Relaxed crystal structures

SbOF (P41), relaxed in r2SCAN+rVV10:
{"group": "P4_1", "cell": {"a": 5.028, "c": 7.983}, "sites": [["Sb", "4a", 0.9584, 0.5553, 0], ["O", "4a", 0.13, 0.7547, 0.1794], ["F", "4a", 0.2437, 0.6306, 0.8353]]}

SbOF (P21), relaxed in r2SCAN+rVV10:
{"group": "P2_1", "cell": {"a": 5.335, "b": 7.998, "c": 4.591, "beta": 90.32}, "sites": [["Sb", "2a", 0.5634, 0, 0.9528], ["Sb", "2a", 0.9685, 0.2582, 0.454], ["O", "2a", 0.7122, 0.186, 0.1699], ["O", "2a", 0.1072, 0.4214, 0.1835], ["F", "2a", 0.5886, 0.8472, 0.2923], ["F", "2a", 0.2045, 0.08, 0.3331]]}

SbOF (P212121), relaxed in r2SCAN+rVV10:
{"group": "P2_12_12_1", "cell": {"a": 5.333, "b": 4.573, "c": 7.989}, "sites": [["Sb", "4a", 0.7932, 0.9471, 0.1587], ["O", "4a", 0.8682, 0.2831, 0.3022], ["F", "4a", -0.0587, 0.1576, 0.9636]]}

CsLiO (Pnma), relaxed in r2SCAN:
{"group": "Pnma", "cell": {"a": 6.852, "b": 3.593, "c": 9.469}, "sites": [["Cs", "4c", 0.5151, 0.25, 0.8234], ["Li", "4c", 0.9034, 0.25, 0.9991], ["O", "4c", 0.1827, 0.25, 0.0309]]}

CsLiO (P21/c), relaxed in r2SCAN:
{"group": "P2_1/c", "cell": {"a": 6.926, "b": 6.233, "c": 6.484, "beta": 119.1}, "sites": [["Cs", "4e", 0.2993, 0.9627, 0.6374], ["Li", "4e", -0.0383, 0.8821, 0.1045], ["O", "4e", 0.0611, 0.1708, 0.1969]]}

CsNaO (P21/c), relaxed in r2SCAN:
{"group": "P2_1/c", "cell": {"a": 6.816, "b": 6.361, "c": 7.639, "beta": 122.64}, "sites": [["Cs", "4e", 0.3234, 0.9312, 0.6136], ["Na", "4e", 0.9122, 0.8916, 0.099], ["O", "4e", 0.1776, 0.16, 0.2328]]}

CsNaO (P21/c), relaxed in r2SCAN+rVV10:
{"group": "P2_1/c", "cell": {"a": 6.751, "b": 6.263, "c": 7.571, "beta": 122.41}, "sites": [["Cs", "4e", 0.3229, 0.9236, 0.6155], ["Na", "4e", 0.9094, 0.891, 0.0984], ["O", "4e", 0.1828, 0.1561, 0.2353]]}

CsKO (P21/c), relaxed in r2SCAN:
{"group": "P2_1/c", "cell": {"a": 7.131, "b": 6.694, "c": 8.561, "beta": 125.11}, "sites": [["Cs", "4e", 0.3146, 0.9633, 0.584], ["K", "4e", 0.8555, 0.9457, 0.0816], ["O", "4e", 0.2241, 0.1748, 0.2455]]}

CsNaO (Pnma), relaxed in r2SCAN+rVV10:
{"group": "Pnma", "cell": {"a": 7.071, "b": 4.001, "c": 9.119}, "sites": [["Cs", "4c", 0.0057, 0.25, 0.1767], ["Na", "4c", 0.1209, 0.25, 0.5284], ["O", "4c", 0.2948, 0.25, 0.9344]]}

CsLiO (P21/c), relaxed in r2SCAN+rVV10:
{"group": "P2_1/c", "cell": {"a": 6.583, "b": 6.204, "c": 6.472, "beta": 120.39}, "sites": [["Cs", "4e", 0.3145, 0.9504, 0.6463], ["Li", "4e", 0.9532, 0.8812, 0.1007], ["O", "4e", 0.0767, 0.1669, 0.2045]]}

CsNaO (Pmn21), relaxed in r2SCAN+rVV10:
{"group": "Pmn2_1", "cell": {"a": 3.919, "b": 6.108, "c": 5.62}, "sites": [["Cs", "2a", 0, 0.6499, 0.155], ["Na", "2a", 0, 0.9259, 0.6481], ["O", "2a", 0, 0.1714, -0.0315]]}
